Relaxed structures: amorphous SiO2/HfO2 with an oxide layer of 75% V and 25% Ga

Each slab has the added oxide between SiO2 below and HfO2 above. Learned potentials melted, quenched and relaxed it. DFT then relaxed only its middle, for up to 12 steps.

A slab (Ga2Hf24O114Si24V6), relaxed in r2SCAN:
170
Lattice="10.5 0 0 0 10.5 0 0 0 30" pbc="T T F"
O 9.397 2.346 5.392
O 0.727 4.237 5.426
O 8.346 4.826 5.399
Si 9.644 3.925 5.794
O 1.41 1.772 5.862
O 10.32 10.194 5.883
O 6.551 6.678 6.006
O 3.377 3.662 6.07
Si 10.37 1.303 6.178
Si 1.814 3.294 6.272
O 2.364 9.515 6.387
Si 7.235 5.285 6.516
O 4.699 8.564 6.611
O 6.019 4.172 6.661
Si 0.819 9.331 6.838
O 4.219 6.012 6.931
Si 5.361 7.169 6.998
Si 4.443 4.417 7.053
O 0.429 7.787 7.166
O 9.6 4.135 7.381
Si 3.451 9.07 7.515
O 9.992 1.498 7.76
O 1.483 3.366 7.87
O 7.773 5.666 8.025
O 0.869 9.965 8.338
O 2.749 7.837 8.353
Si 0.24 4.218 8.5
Si 1.226 7.245 8.515
O 5.928 7.349 8.526
O 4.053 10.207 8.518
O 4.112 3.984 8.578
O 0.948 5.666 8.611
Si 10.428 0.563 9.013
Si 7.18 6.632 9.245
O 9.049 10.42 9.482
O 6.44 0.346 9.586
Si 4.83 0.326 9.772
O 4.376 1.839 9.939
O 9.977 3.778 9.851
O 8.234 7.689 9.934
O 0.563 7.752 9.866
Si 3.843 3.332 10.077
O 0.873 1.114 10.162
Si 7.828 0.445 10.386
O 6.46 5.965 10.545
O 2.28 3.231 10.607
O 8.169 1.986 10.799
Si 9.293 3.092 11.14
O 4.434 9.995 11.069
Si 1.449 2.034 11.352
O 4.581 3.998 11.369
Si 0.865 7.727 11.429
Si 8.411 8.338 11.459
O 2.221 8.57 11.598
O 7.863 9.873 11.592
O 4.736 7.63 11.949
O 0.024 2.491 12.024
O 1.17 6.246 12.032
Si 6.088 6.711 11.964
O 9.943 8.271 12.013
Si 3.748 8.915 12.034
O 8.701 4.183 12.195
O 2.336 1.266 12.432
O 7.41 7.517 12.421
Si 4.659 4.462 12.937
O 5.812 5.579 13.047
O 3.236 5.16 13.34
Si 1.708 5.6 13.422
O 3.51 9.615 13.466
O 0.818 4.249 13.702
V 9.587 4.169 13.742
Si 2.498 0.366 13.81
O 5.147 3.417 14.064
O 1.004 10.384 14.226
O 9.274 5.706 14.405
O 1.279 6.603 14.629
O 9.148 2.926 14.757
O 3.241 1.179 14.95
O 9.377 8.411 15.073
V 10.186 6.962 15.411
Ga 10.461 9.876 15.577
V 5.162 3.584 15.889
O 6.598 7.436 16.115
O 3.542 3.892 16.192
O 3.897 8.272 16.187
O 1.131 2.443 16.259
O 0.917 8.423 16.413
O 5.261 2.085 16.521
Ga 9.88 2.395 16.463
Hf 2.923 1.994 16.708
O 9.655 0.494 16.804
O 9.855 6.307 16.884
O 6.034 4.681 16.952
V 5.551 8.228 16.99
V 2.491 8.712 17.07
O 2.461 10.419 17.297
O 6.186 9.743 17.408
O 9.065 3.563 17.544
O 2.642 5.858 17.701
O 5.263 7.345 18.549
Hf 9.638 5.077 18.622
O 1.046 4.012 18.721
O 2.593 8.228 18.663
O 3.539 1.918 18.759
Hf 5.921 5.359 18.831
Hf 9.542 0.266 18.943
O 7.754 1.337 18.917
O 0.764 1.401 18.97
O 7.864 6.058 19.038
V 2.263 5.275 19.133
O 0.668 6.323 19.229
O 4.071 4.691 19.322
O 8.167 9.262 19.382
O 4.336 9.918 19.4
Hf 6.304 10.38 19.391
Hf 2.391 0.042 19.486
O 0.447 9.437 19.469
O 6.219 3.731 20.012
O 9.412 3.856 20.331
Hf 0.756 2.769 20.447
Hf 4.12 2.91 20.396
Hf 7.779 2.59 20.483
Hf 7.677 7.592 20.466
Hf 0.94 7.808 20.515
Hf 4.262 8.097 20.47
O 2.666 6.572 20.744
O 2.384 3.882 20.814
O 6.121 8.97 20.816
O 5.998 1.332 20.878
O 9.495 1.256 20.874
O 5.932 6.464 20.874
O 2.479 1.377 20.986
O 9.526 7.006 21
O 2.533 9.128 21.001
O 0.752 2.483 22.57
O 4.258 2.479 22.568
O 7.758 2.481 22.569
O 0.751 7.735 22.583
O 4.257 7.731 22.58
O 7.759 7.733 22.582
O 0.76 5.208 22.776
O 4.26 5.206 22.772
O 7.762 5.206 22.774
O 0.759 10.455 22.769
O 4.26 10.452 22.766
O 7.761 10.453 22.769
Hf 2.51 1.069 23.052
Hf 6.011 1.067 23.052
Hf 9.509 1.071 23.054
Hf 2.51 6.321 23.066
Hf 6.012 6.319 23.065
Hf 9.51 6.324 23.069
Hf 0.76 3.732 24.158
Hf 4.26 3.73 24.154
Hf 7.761 3.73 24.157
Hf 0.759 8.988 24.164
Hf 4.26 8.986 24.161
Hf 7.76 8.986 24.163
O 2.509 2.438 24.522
O 6.01 2.437 24.524
O 9.508 2.438 24.529
O 2.507 7.691 24.536
O 6.009 7.691 24.537
O 9.507 7.692 24.544
O 2.513 4.878 24.588
O 6.01 4.877 24.587
O 9.511 4.879 24.59
O 2.511 10.133 24.582
O 6.009 10.133 24.583
O 9.51 10.135 24.585

A slab (Ga2Hf24O114Si24V6), relaxed in r2SCAN:
170
Lattice="10.5 0 0 0 10.5 0 0 0 30" pbc="T T F"
O 9.19 0.723 5.386
O 6.332 1.3 5.365
O 3.861 0.31 5.529
O 1.359 10.039 5.612
O 3.289 8.157 5.792
O 3.444 5.372 5.945
Si 7.74 1.018 6.14
Si 4.929 1.329 6.219
Si 2.856 9.693 6.175
Si 10.483 0.13 6.257
O 4.402 2.863 6.299
Si 3.821 6.833 6.571
O 5.456 6.79 6.589
O 1.947 3.514 6.944
Si 3.469 4.04 6.895
O 7.414 4.981 6.858
O 7.447 10.14 6.922
O 8.003 7.577 6.955
O 0.426 1.409 7.127
O 7.867 2.301 7.126
O 9.841 3.925 7.093
O 9.927 9.384 7.131
Si 6.879 6.454 7.283
Si 0.567 2.962 7.519
Si 8.284 3.799 7.554
Si 8.409 9.022 7.56
O 5.157 0.792 7.753
O 3.045 9.826 7.805
O 3.082 6.84 8.05
O 3.98 4.497 8.4
O 5.314 8.679 8.573
Si 4.472 10.071 8.578
O 6.716 6.516 8.902
O 0.556 2.949 9.137
O 8.104 3.951 9.146
O 8.279 9.181 9.152
Si 3.47 5.837 9.29
Si 5.758 7.571 9.68
O 4.185 10.367 10.123
O 4.481 6.748 10.183
O 5.883 4.575 10.425
O 1.848 1.059 10.452
O 4.085 2.426 10.451
O 2.391 5.484 10.457
Si 0.846 2.324 10.57
Si 7.383 3.905 10.575
Si 8.024 8.975 10.721
Si 3.397 1.018 10.926
O 6.547 8.315 10.879
O 9.894 1.978 11.213
O 6.686 2.529 11.224
Si 5.212 3.293 11.173
O 8.3 10.447 11.277
O 1.538 3.359 11.584
O 9.008 8.04 11.613
O 8.262 4.556 11.736
Si 1.622 4.962 11.803
O 0.123 5.604 11.755
Si 9.402 0.756 12.123
O 3.549 0.807 12.491
O 4.523 3.938 12.512
O 0.259 10.434 12.534
Si 9.405 5.103 12.711
Si 9.16 7.876 13.223
O 6.264 10.211 13.25
O 2.069 5.095 13.383
O 8.616 1.069 13.493
O 8.771 6.348 13.578
O 0.194 8.123 13.691
Ga 4.695 0.346 13.765
O 9.991 4.064 13.805
Si 0.773 9.627 13.838
V 4.111 3.366 14.113
O 8.257 8.912 14.098
Si 7.601 10.442 14.1
O 2.333 9.569 14.187
O 5.208 2.136 14.272
O 2.579 2.7 14.397
Hf 1.098 4.066 14.9
O 0.073 10.372 15.138
O 4.344 4.431 15.511
O 7.328 0.476 15.597
O 4.584 10.245 15.573
Ga 2.882 9.658 15.913
O 0.203 2.465 15.96
O 0.62 5.667 16.179
V 0.335 0.883 16.521
O 5.391 6.823 16.48
O 4.628 2.126 16.714
O 2.814 7.96 16.651
O 1.924 0.364 16.907
Hf 7.358 7.251 16.937
O 9.249 7.879 16.866
Hf 5.93 0.529 16.95
O 2.353 3.614 17.049
V 4.094 3.61 17.137
O 8.57 5.551 17.194
V 3.974 6.992 17.404
O 6.638 9.129 17.431
V 10.148 6.151 17.454
O 9.637 0.243 17.609
O 5.777 4.292 17.817
O 3.417 5.566 18.147
O 4.764 0.052 18.605
O 0.298 7.509 18.648
O 6.79 1.969 18.665
Hf 9.392 9.101 18.658
O 0.284 5.102 18.848
O 0.76 2.08 18.853
O 7.349 7.301 18.914
O 4.363 7.749 18.936
O 3.914 2.975 19.018
Hf 1.913 3.62 19.137
V 6.258 3.641 19.307
Hf 5.923 9.081 19.485
O 7.764 4.339 19.707
O 7.815 9.88 19.691
O 10.447 9.71 20.122
Hf 4.047 1.161 20.331
O 5.501 5.101 20.328
O 2.535 0.015 20.38
Hf 0.675 6.552 20.41
Hf 0.757 0.954 20.496
Hf 7.493 1.183 20.519
O 2.253 5.154 20.517
Hf 3.887 6.355 20.492
Hf 7.364 6.167 20.569
O 5.892 2.55 20.916
O 9.22 7.056 20.894
O 2.298 7.62 20.95
O 5.697 10.473 20.907
O 9.268 1.974 20.953
O 2.268 2.496 20.955
O 5.801 7.575 20.996
O 0.529 1.171 22.609
O 4.025 1.172 22.61
O 7.527 1.171 22.61
O 0.529 6.422 22.613
O 4.026 6.421 22.614
O 7.524 6.423 22.614
O 0.526 3.693 22.802
O 4.027 3.693 22.806
O 7.527 3.693 22.804
O 0.526 8.943 22.804
O 4.029 8.945 22.803
O 7.525 8.943 22.807
Hf 2.276 2.575 23.094
Hf 5.776 2.576 23.094
Hf 9.276 2.575 23.094
Hf 2.277 7.826 23.097
Hf 5.775 7.824 23.1
Hf 9.276 7.825 23.098
Hf 0.527 5.159 24.192
Hf 4.026 5.159 24.195
Hf 7.527 5.159 24.193
Hf 0.527 10.41 24.19
Hf 4.028 10.41 24.192
Hf 7.527 10.409 24.193
O 2.275 1.199 24.567
O 5.777 1.193 24.561
O 9.276 1.195 24.563
O 2.274 4.008 24.621
O 5.777 4.004 24.623
O 9.277 4.006 24.621
O 2.276 6.45 24.57
O 5.773 6.444 24.569
O 9.277 6.446 24.567
O 2.278 9.259 24.62
O 5.776 9.253 24.628
O 9.277 9.255 24.625

A slab (Ga2Hf24O114Si24V6), relaxed in r2SCAN:
170
Lattice="10.5 0 0 0 10.5 0 0 0 30" pbc="T T F"
O 3.067 4.83 5.461
O 4.667 7.1 5.529
O 5.625 4.54 5.581
O 2.52 8.545 5.656
O 5.421 1.825 5.841
O 1.335 2.779 5.87
O 0.708 10.421 5.913
Si 4.436 5.567 5.975
O 0.04 7.7 5.99
O 4.965 9.688 5.973
O 9.241 5.176 6.101
O 7.597 3.036 6.34
Si 4.02 8.399 6.265
O 3.071 0.876 6.362
Si 5.995 3.208 6.445
Si 1.106 8.886 6.373
Si 1.522 1.25 6.476
Si 2.011 4.146 6.503
Si 4.64 0.647 6.607
Si 10.241 6.297 6.769
O 1.077 5.396 6.957
Si 8.636 4.002 7.071
O 4.352 5.691 7.595
O 9.753 3.099 7.811
O 2.792 3.655 7.856
O 3.855 8.33 7.895
O 1.115 1.322 8.021
O 5.402 3.393 7.97
O 1.316 8.785 8
O 5.012 0.699 8.191
O 7.817 4.798 8.227
O 9.558 6.74 8.188
Si 4.153 4.334 8.454
Si 10.461 2.067 8.829
Si 2.661 8.774 8.917
Si 8.626 5.834 9.156
O 9.613 0.901 9.547
Si 4.496 0.443 9.704
O 3.076 10.128 9.671
O 7.577 6.923 9.761
O 0.634 3.037 9.931
O 3.87 4.912 9.935
O 2.562 7.473 9.952
O 5.032 7.274 10.383
O 4.199 1.805 10.531
O 9.32 5.185 10.455
O 5.62 10.149 10.536
Si 3.666 6.43 10.605
Si 6.509 7.03 10.966
Si 9.568 0.461 11.109
O 8.023 0.231 11.396
Si 0.698 2.952 11.529
O 10.369 9.61 11.5
Si 6.665 9.937 11.742
O 6.436 5.64 11.765
O 0.252 7.002 11.79
O 10.178 1.741 11.931
Si 9.939 5.614 11.887
O 6.902 8.34 11.883
Si 3.651 2.031 12.049
O 2.164 2.617 12.018
O 0.388 4.367 12.232
O 3.384 6.078 12.161
Si 0.396 8.451 12.517
O 3.48 0.571 12.783
O 4.544 3.109 12.829
O 1.946 8.84 12.882
O 6.251 0.181 13.139
O 7.439 3.018 13.053
O 8.84 5.725 13.125
Ga 7.15 4.794 13.164
Ga 4.007 4.796 13.255
Si 2.441 10.189 13.637
V 7.238 1.51 13.88
O 10.066 8.289 13.905
O 1.095 0.5 13.979
O 8.923 0.944 14.108
O 5.611 5.228 14.298
O 0.304 2.931 14.516
Si 10.397 1.351 14.599
O 2.664 4.543 14.553
O 7.148 7.541 14.785
Hf 9.25 6.882 15
O 3.158 9.822 15.075
O 6.623 1.81 15.303
O 4.37 7.329 15.34
V 1.251 4.155 15.361
O 0.25 5.549 15.443
V 5.999 6.578 15.469
O 7.802 5.234 15.606
O 10.351 1.017 16.188
V 3.526 8.577 16.238
O 9.207 7.591 16.803
O 1.665 3.443 16.859
O 2.151 8.016 17.038
O 9.016 3.144 17.07
V 7.838 4.332 17.085
O 6.131 6.686 17.18
O 4.6 9.021 17.446
O 6.377 3.639 17.456
V 10.113 1.688 17.758
O 1.15 0.925 18.398
O 9.211 0.552 18.473
O 8.118 5.432 18.475
O 6.789 1.074 18.586
O 3.869 3.912 18.618
O 3.799 1.338 18.733
Hf 9.139 7.378 18.724
Hf 2.203 2.735 18.798
O 0.377 6.138 18.814
Hf 5.456 2.485 18.935
O 3.758 6.758 18.885
Hf 5.576 7.759 18.916
O 0.163 3.083 18.991
Hf 1.834 7.57 19.099
O 7.533 8.563 19.21
O 10.491 8.713 19.373
O 2.297 9.298 20.028
Hf 0.38 0.052 20.145
O 5.312 9.327 20.109
Hf 7.232 10.476 20.098
Hf 3.857 5.193 20.209
Hf 3.767 0.094 20.326
O 5.712 3.936 20.332
Hf 0.156 4.754 20.324
O 2.095 4.026 20.378
Hf 7.462 4.953 20.428
O 5.709 6.488 20.563
O 8.936 3.775 20.715
O 9.019 6.419 20.709
O 9.056 0.717 20.819
O 2.028 1.297 20.751
O 5.554 1.285 20.764
O 2.122 6.503 20.787
O 0.319 0.041 22.394
O 3.818 0.039 22.395
O 7.319 0.04 22.393
O 0.321 5.291 22.396
O 3.818 5.289 22.398
O 7.318 5.29 22.396
O 0.321 2.568 22.589
O 3.82 2.567 22.59
O 7.319 2.567 22.588
O 0.32 7.817 22.59
O 3.819 7.816 22.593
O 7.32 7.816 22.589
Hf 2.069 1.454 22.879
Hf 5.569 1.454 22.878
Hf 9.07 1.455 22.878
Hf 2.069 6.703 22.881
Hf 5.569 6.703 22.881
Hf 9.07 6.704 22.88
Hf 0.32 4.039 23.979
Hf 3.82 4.039 23.98
Hf 7.32 4.039 23.979
Hf 0.32 9.291 23.979
Hf 3.821 9.289 23.98
Hf 7.32 9.29 23.977
O 9.068 0.084 24.35
O 2.067 0.085 24.353
O 5.57 0.085 24.352
O 2.071 2.892 24.404
O 5.57 2.894 24.404
O 9.069 2.892 24.402
O 2.067 5.334 24.356
O 5.569 5.335 24.355
O 9.069 5.333 24.352
O 2.07 8.143 24.405
O 5.571 8.145 24.403
O 9.07 8.143 24.404

A slab (Ga2Hf24O114Si24V6), relaxed in r2SCAN:
170
Lattice="10.5 0 0 0 10.5 0 0 0 30" pbc="T T F"
O 4.816 9.271 5.395
O 5.303 1.534 5.522
O 2.946 6.941 5.619
O 7.318 10.379 5.606
O 1.127 8.597 5.709
O 5.71 4.229 5.822
Si 5.718 0.02 5.969
O 1.994 0.681 6.039
O 5.503 6.865 6.103
Si 4.252 7.87 6.111
O 0.053 6.23 6.186
O 7.854 5.862 6.321
Si 1.434 7.113 6.304
O 9.991 10.393 6.312
Si 5.011 2.874 6.404
O 3.381 3.003 6.37
O 0.699 2.908 6.479
Si 1.025 9.971 6.538
Si 8.499 0.38 6.619
O 8.59 2.023 6.596
Si 6.28 5.552 6.61
Si 2.096 2.129 6.795
Si 9.253 5.872 7.154
Si 9.8 2.844 7.326
O 5.594 0.103 7.592
O 3.852 8.416 7.578
O 9.397 4.352 7.692
O 5.571 2.79 7.948
O 1.685 7.072 7.924
O 1.512 9.627 8.068
O 8.112 10.235 8.062
O 6.005 5.307 8.211
O 2.183 1.842 8.399
O 9.069 6.907 8.417
Si 2.499 8.381 8.46
O 10.091 1.973 8.663
Si 6.66 10.375 8.774
Si 5.738 3.947 9.087
O 6.785 8.695 9.159
Si 1.029 2.187 9.483
O 4.154 4.388 9.489
Si 8.107 7.768 9.505
O 1.627 3.644 9.855
O 6.772 0.821 10.033
O 2.904 8.402 10.002
O 9.184 8.547 10.436
O 6.402 3.494 10.456
Si 3.017 4.086 10.602
O 7.352 6.78 10.673
O 0.798 1.444 10.903
O 4.494 6.531 11.19
Si 3.735 8.028 11.343
Si 7.42 0.991 11.538
O 3.873 2.966 11.502
Si 5.954 7.189 11.544
O 5.274 8.701 11.504
O 2.285 5.17 11.61
O 8.784 1.867 11.669
Si 5.485 3.052 11.807
O 0.077 3.676 12.041
O 10.165 6.087 11.961
Si 9.184 9.131 11.964
Si 10.346 2.094 12.081
O 7.861 10.058 12.109
O 6.168 1.661 12.304
O 0.091 9.759 12.305
Si 0.868 5.023 12.425
O 2.815 8.308 12.6
V 8.539 6.351 12.654
O 5.789 4.169 12.862
O 6.544 6.675 12.953
O 8.795 7.986 13.104
Ga 1.486 9.242 13.368
O 0.244 1.717 13.599
O 8.458 5.374 13.905
O 1.231 5.117 13.99
O 2.006 0.041 14.534
Hf 5.906 5.222 14.496
O 0.532 8.066 14.464
O 4.059 5.656 14.776
Si 1.195 1.38 14.869
O 2.135 2.571 15.483
O 5.904 3.559 15.622
Hf 2.383 5.174 15.594
O 6.747 6.465 15.906
O 0.119 1.162 16.132
V 0.184 7.866 16.088
O 9.265 9.282 16.169
O 9.825 6.527 16.278
O 1.934 6.994 16.336
O 8.39 4.103 16.524
O 7.865 1.124 16.565
V 9.309 0.29 16.864
O 4.651 8.022 16.883
Hf 6.913 2.874 17.036
O 0.831 4.287 16.983
V 6.137 7.283 17.246
Ga 2.17 2.884 17.344
O 3.489 4.188 17.265
V 9.698 4.453 17.57
O 0.804 8.853 17.602
Hf 2.799 8.148 17.842
O 7.284 8.275 17.977
O 3.632 9.918 18.452
O 9.555 0.322 18.624
O 9.519 3.168 18.687
O 6.144 3.538 18.735
O 9.425 5.701 18.707
O 5.984 6.223 18.661
O 3.332 6.517 18.716
O 2.048 1.843 18.779
O 5.946 0.934 18.893
Hf 4.412 4.727 19.131
V 4.888 10.222 19.538
Hf 0.116 9.235 19.573
O 2.363 4.452 19.741
O 1.834 8.227 19.827
Hf 7.21 7.491 19.96
O 9.007 8.31 20.03
O 5.651 8.795 20.093
Hf 9.397 1.605 20.444
Hf 6.205 2.223 20.533
O 4.345 3.103 20.478
Hf 9.414 4.686 20.49
Hf 2.368 6.405 20.55
Hf 2.287 2.651 20.556
O 7.992 3.163 20.712
O 0.444 0.275 20.874
O 4.266 0.53 20.909
O 0.302 3.08 20.871
O 7.78 5.822 20.933
O 7.666 0.68 20.957
O 0.526 5.785 21.035
O 4.224 5.769 20.98
O 2.423 1.802 22.614
O 5.919 1.798 22.616
O 9.423 1.797 22.621
O 5.921 7.048 22.625
O 9.42 7.048 22.625
O 2.425 7.052 22.622
O 2.418 4.525 22.817
O 5.919 4.524 22.816
O 9.424 4.521 22.816
O 2.419 9.776 22.82
O 5.922 9.771 22.815
O 9.42 9.772 22.812
Hf 0.669 0.388 23.101
Hf 4.172 0.386 23.103
Hf 7.67 0.387 23.102
Hf 0.67 5.636 23.109
Hf 4.169 5.638 23.11
Hf 7.672 5.638 23.107
Hf 2.42 3.049 24.202
Hf 5.919 3.05 24.2
Hf 9.421 3.051 24.203
Hf 2.42 8.302 24.206
Hf 5.921 8.3 24.207
Hf 9.421 8.304 24.204
O 0.678 1.756 24.575
O 4.172 1.756 24.574
O 7.663 1.759 24.572
O 0.669 4.196 24.635
O 4.166 4.196 24.63
O 7.672 4.198 24.627
O 0.677 7.008 24.578
O 4.171 7.005 24.584
O 7.672 7.008 24.58
O 0.666 9.449 24.629
O 4.172 9.445 24.628
O 7.671 9.449 24.628

A slab (Ga2Hf24O114Si24V6), relaxed in r2SCAN:
170
Lattice="10.5 0 0 0 10.5 0 0 0 30" pbc="T T F"
O 3.835 1.949 5.444
O 5.42 7.312 5.443
O 4.566 9.791 5.526
O 7.179 9.641 5.604
O 4.214 4.76 5.691
O 2.009 0.063 5.878
O 0.617 8.298 5.935
O 9.753 10.49 5.936
O 2.869 7.014 5.982
Si 5.799 8.831 6.009
Si 3.579 0.453 6.087
O 0.619 5.64 6.07
Si 4.319 6.324 6.186
O 7.817 1.751 6.293
Si 3.627 3.347 6.29
Si 8.202 0.136 6.416
Si 0.658 9.84 6.432
O 2.006 3.444 6.468
Si 1.352 7.005 6.53
O 9.778 3.491 6.578
Si 0.667 4.243 6.9
Si 8.435 2.931 7.278
O 5.976 8.555 7.602
O 3.978 0.544 7.665
O 4.425 3.103 7.686
O 7.401 4.099 7.801
O 4.625 6.351 7.789
O 0.725 9.852 8.041
O 8.092 10.269 8.011
O 1.272 7.04 8.164
Si 4.677 1.736 8.524
O 0.771 4.534 8.499
O 8.822 2.155 8.645
Si 5.634 7.336 8.615
O 6.238 1.427 8.848
Si 7.788 0.97 9.059
O 6.863 6.361 9.065
Si 6.919 4.751 9.276
Si 1.02 5.911 9.262
Si 1.378 9.807 9.482
O 3.746 1.878 9.818
O 2.755 9.266 9.82
O 5.453 4.351 9.944
O 5.125 8.065 9.977
O 2.346 5.913 10.142
O 10.194 6.275 10.075
O 7.99 4.38 10.447
O 8.229 0.273 10.505
O 0.338 10.402 10.519
Si 4.442 8.813 11.254
Si 9.444 9.987 11.286
Si 3.954 1.508 11.374
O 9.514 8.364 11.37
O 4.439 10.461 11.354
Si 5.017 4.338 11.556
Si 10.054 6.832 11.582
Si 2.607 6.367 11.672
O 4.854 2.749 11.95
O 3.283 7.822 11.874
O 2.512 1.59 12.087
Si 7.871 4.748 12.054
O 3.686 5.176 12.055
O 6.283 5.036 12.294
O 8.883 6.019 12.337
O 1.049 6.584 12.254
O 5.546 8.649 12.552
O 9.547 10.436 12.83
O 0.609 3.269 12.948
O 8.294 3.583 13.062
Si 1.667 2.15 13.324
O 5.51 0.569 13.874
O 1.072 0.887 14.127
Ga 9.746 3.624 14.088
V 5.442 9.501 14.08
Si 10.454 10.243 14.168
O 0.819 8.843 14.326
O 2.684 2.835 14.429
O 2.587 6.801 14.713
O 3.719 9.245 14.668
O 7.262 6.069 14.852
V 2.341 8.31 15.086
O 9.891 5.19 15.318
O 6.622 9.118 15.294
O 9.459 10.286 15.421
O 9.883 2.627 15.632
V 8.442 6.075 15.89
V 2.857 2.825 16.123
O 4.568 2.829 16.296
O 8.666 7.664 16.547
Hf 8.085 9.594 16.574
O 2.28 1.423 16.826
O 1.889 4.131 16.835
O 2.37 8.385 16.936
Hf 10.066 3.823 17.092
O 6.975 0.819 17.17
O 8.137 4.815 17.168
Ga 5.35 1.629 17.376
O 4.35 0.41 18.382
O 0.346 7.666 18.449
O 6.819 8.976 18.422
O 0.205 5.266 18.513
O 9.087 10.308 18.461
V 1.909 8.153 18.553
O 0.812 2.735 18.714
O 6.132 2.851 18.728
O 8.756 2.921 18.671
O 3.408 2.966 18.787
O 2.744 6.486 18.881
Hf 2.292 1.246 18.977
Hf 2.116 4.559 18.959
O 1.456 9.902 18.959
Hf 7.713 1.222 19.066
O 5.951 6.337 19.073
O 8.367 6.518 19.129
Hf 7.413 4.668 19.152
V 7.254 7.864 19.558
O 3.532 8.487 19.922
Hf 10.14 6.343 20.171
Hf 10.221 9.923 20.2
Hf 4.731 10.086 20.241
Hf 4.777 2.977 20.324
Hf 4.402 6.617 20.272
Hf 10.073 2.895 20.355
O 3.678 4.736 20.444
O 8.588 8.527 20.437
O 6.257 0.996 20.586
O 8.984 1.163 20.627
O 8.901 4.605 20.555
O 0.959 1.168 20.703
O 3.581 1.165 20.663
O 6.236 4.388 20.796
O 0.984 4.623 20.754
O 0.756 8.087 20.792
O 5.959 8.2 20.784
O 4.987 2.892 22.407
O 10.241 2.876 22.409
O 4.99 6.382 22.408
O 10.245 6.379 22.41
O 4.988 9.88 22.4
O 10.238 9.885 22.403
O 2.265 2.886 22.607
O 7.515 2.886 22.602
O 2.268 6.383 22.603
O 7.52 6.38 22.597
O 2.265 9.885 22.595
O 7.512 9.881 22.607
Hf 1.15 1.134 22.889
Hf 6.403 1.134 22.889
Hf 1.152 4.634 22.895
Hf 6.399 4.634 22.892
Hf 1.153 8.134 22.887
Hf 6.402 8.129 22.889
Hf 3.736 2.885 23.993
Hf 8.986 2.881 23.991
Hf 3.738 6.385 23.993
Hf 8.986 6.38 23.99
Hf 3.736 9.883 23.983
Hf 8.989 9.881 23.988
O 2.589 1.132 24.415
O 5.029 1.135 24.356
O 7.84 1.135 24.416
O 10.279 1.129 24.363
O 2.589 4.637 24.424
O 5.03 4.637 24.367
O 7.838 4.634 24.419
O 10.279 4.63 24.365
O 2.589 8.138 24.414
O 5.03 8.134 24.36
O 7.839 8.127 24.416
O 10.28 8.136 24.357
